Relaxed crystal structures

Rb2LiCoBr6 (P-3m1), relaxed in r2SCAN+rVV10:
{"group": "P-3m1", "cell": {"a": 7.199, "c": 6.242}, "sites": [["Rb", "2d", "1/3", "2/3", 0.2657], ["Li", "1a", 0, 0, 0], ["Co", "1b", 0, 0, 0.5], ["Br", "6i", 0.1592, 0.8408, 0.7238]]}

Rb2CuRhBr6 (C2/m), relaxed in r2SCAN+rVV10:
{"group": "C2/m", "cell": {"a": 12.489, "b": 7.243, "c": 7.32, "beta": 125.78}, "sites": [["Rb", "4i", 0.2503, 0, 0.7515], ["Cu", "2a", 0, 0, 0], ["Rh", "2d", 0, 0.5, 0.5], ["Br", "4i", 0.2517, 0, 0.2194], ["Br", "8j", 0.0162, 0.2544, 0.2718]]}

RbCuBr4 (P21/c), relaxed in r2SCAN+rVV10:
{"group": "P2_1/c", "cell": {"a": 7.214, "b": 6.037, "c": 10.005, "beta": 121.63}, "sites": [["Cu", "2a", 0, 0, 0], ["Rb", "2d", 0.5, 0, 0.5], ["Br", "4e", 0.3733, -0.0149, 0.1138], ["Br", "4e", 0.0439, 0.2901, 0.1697]]}

RbPd2Br5 (C2/c), relaxed in r2SCAN+rVV10:
{"group": "C2/c", "cell": {"a": 9.452, "b": 13.584, "c": 8.059, "beta": 116.64}, "sites": [["Rb", "4e", 0, 0.6316, 0.25], ["Pd", "4a", 0, 0, 0], ["Pd", "4d", 0.25, 0.25, 0.5], ["Br", "4e", 0, 0.8986, 0.25], ["Br", "8f", 0.2586, 0.07, 0.546], ["Br", "8f", 0.1514, 0.2276, 0.1647]]}

RbAuBr3Cl (P-1), relaxed in r2SCAN+rVV10:
{"group": "P-1", "cell": {"a": 7.315, "b": 5.944, "c": 10.175, "alpha": 89.54, "beta": 122.11, "gamma": 91}, "sites": [["Au", "1a", 0, 0, 0], ["Au", "1g", 0, 0.5, 0.5], ["Rb", "1f", 0.5, 0, 0.5], ["Rb", "1e", 0.5, 0.5, 0], ["Br", "2i", 0.3917, -0.0167, 0.1275], ["Cl", "2i", 0.3682, 0.5122, 0.6107], ["Br", "2i", 0.0443, 0.3126, 0.1721], ["Br", "2i", 0.0422, 0.1867, 0.6728]]}

Rb2SnBr6 (Fm-3m), relaxed in r2SCAN+rVV10:
{"group": "Fm-3m", "cell": {"a": 10.588}, "sites": [["Rb", "8c", 0.25, 0.25, 0.25], ["Sn", "4a", 0, 0, 0], ["Br", "24e", 0.2469, 0, 0]]}

RbAu2Br7 (C2), relaxed in r2SCAN+rVV10:
{"group": "C2", "cell": {"a": 13.197, "b": 9.127, "c": 6.974, "beta": 122.18}, "sites": [["Rb", "2a", 0, 0.44, 0], ["Au", "4c", 0.1778, -0.0203, 0.1313], ["Br", "2a", 0, 0.8201, 0], ["Br", "4c", 0.355, 0.123, 0.2442], ["Br", "4c", 0.0619, 0.1313, 0.7944], ["Br", "4c", 0.286, 0.8205, 0.4642]]}

RbAu2Br7 (C2/c), no spin, relaxed in r2SCAN+rVV10:
{"group": "C2/c", "cell": {"a": 15.881, "b": 12.529, "c": 8.723, "beta": 133.48}, "sites": [["Rb", "4e", 0, 0.3004, 0.25], ["Au", "8f", 0.188, 0.8857, 0.524], ["Br", "4e", 0, 0.7923, 0.25], ["Br", "8f", 0.3864, 0.9528, 0.7905], ["Br", "8f", 0.1364, 1.0419, 0.3073], ["Br", "8f", 0.2396, 0.725, 0.7387]]}

RbAu2Br5Cl2 (C2/c), relaxed in r2SCAN+rVV10:
{"group": "C2/c", "cell": {"a": 15.898, "b": 12.363, "c": 8.601, "beta": 133.79}, "sites": [["Rb", "4e", 0, 0.2938, 0.25], ["Au", "8f", 0.189, 0.8841, 0.5222], ["Br", "4e", 0, 0.7873, 0.25], ["Br", "8f", 0.3854, 0.9581, 0.7858], ["Br", "8f", 0.132, 0.0391, 0.2949], ["Cl", "8f", 0.2446, 0.7323, 0.738]]}

RbAu2Br5Cl2 (C2/c), no spin, relaxed in r2SCAN+rVV10:
{"group": "C2/c", "cell": {"a": 15.694, "b": 12.297, "c": 8.378, "beta": 132.12}, "sites": [["Rb", "4e", 0, 0.2872, 0.25], ["Au", "8f", 0.1851, 0.8901, 0.5215], ["Br", "4e", 0, 0.7925, 0.25], ["Br", "8f", 0.3807, 0.9601, 0.7854], ["Cl", "8f", 0.1306, 0.0406, 0.307], ["Br", "8f", 0.2384, 0.7273, 0.7403]]}

RbAu2Br6Cl (Cc), no spin, relaxed in r2SCAN+rVV10:
{"group": "Cc", "cell": {"a": 15.928, "b": 12.362, "c": 8.851, "beta": 134.54}, "sites": [["Rb", "4a", 0, 0.3142, 0.25], ["Au", "4a", 0.1683, 0.887, 0.5143], ["Au", "4a", 0.7904, 0.884, 0.9636], ["Br", "4a", -0.022, 0.7904, 0.2536], ["Br", "4a", 0.3672, 0.9594, 0.7787], ["Cl", "4a", 0.5999, 0.9458, 0.6942], ["Br", "4a", 0.1076, 0.0396, 0.2817], ["Br", "4a", 0.8343, 0.0462, 0.1665], ["Br", "4a", 0.2278, 0.7271, 0.7395], ["Br", "4a", 0.7449, 0.72, 0.7581]]}

RbAu2Br6Cl (Cc), relaxed in r2SCAN+rVV10:
{"group": "Cc", "cell": {"a": 15.939, "b": 12.359, "c": 8.838, "beta": 134.54}, "sites": [["Rb", "4a", 0, 0.3148, 0.25], ["Au", "4a", 0.1677, 0.8873, 0.5137], ["Au", "4a", 0.7895, 0.8842, 0.9631], ["Br", "4a", -0.0227, 0.7908, 0.2533], ["Br", "4a", 0.3665, 0.9595, 0.7777], ["Cl", "4a", 0.5991, 0.9457, 0.6934], ["Br", "4a", 0.1067, 0.0401, 0.2809], ["Br", "4a", 0.8333, 0.0469, 0.1652], ["Br", "4a", 0.2275, 0.7273, 0.7393], ["Br", "4a", 0.7442, 0.7198, 0.7579]]}

RbAu2Br6Cl (Cc), relaxed in r2SCAN+rVV10:
{"group": "Cc", "cell": {"a": 16.027, "b": 12.318, "c": 8.612, "beta": 133.54}, "sites": [["Rb", "4a", 0, 0.2945, 0.25], ["Au", "4a", 0.2084, 0.8853, 0.5232], ["Au", "4a", 0.8355, 0.892, 0.9819], ["Br", "4a", 0.0215, 0.7929, 0.2311], ["Br", "4a", 0.4063, 0.9497, 0.801], ["Br", "4a", 0.6404, 0.9647, 0.7314], ["Br", "4a", 0.1605, 0.0503, 0.319], ["Cl", "4a", 0.8981, 0.0352, 0.2133], ["Br", "4a", 0.255, 0.7184, 0.7281], ["Br", "4a", 0.7725, 0.7347, 0.7479]]}

RbAu2Br6Cl (P-1), relaxed in r2SCAN+rVV10:
{"group": "P-1", "cell": {"a": 10.007, "b": 10.09, "c": 8.55, "alpha": 122.65, "beta": 121.96, "gamma": 76.37}, "sites": [["Rb", "2i", 0.7039, 0.2919, 0.256], ["Au", "2i", 0.302, 0.0745, 0.5312], ["Au", "2i", 0.9263, 0.7043, 0.9857], ["Br", "2i", 0.2072, 0.7921, 0.2663], ["Br", "2i", 0.4323, 0.3391, 0.7913], ["Br", "2i", 0.6603, 0.5773, 0.7155], ["Br", "2i", 0.0909, 0.1753, 0.309], ["Cl", "2i", 0.8271, 0.9057, 0.1952], ["Br", "2i", 0.5178, 0.9661, 0.7461], ["Br", "2i", 0.0367, 0.4922, 0.7672]]}
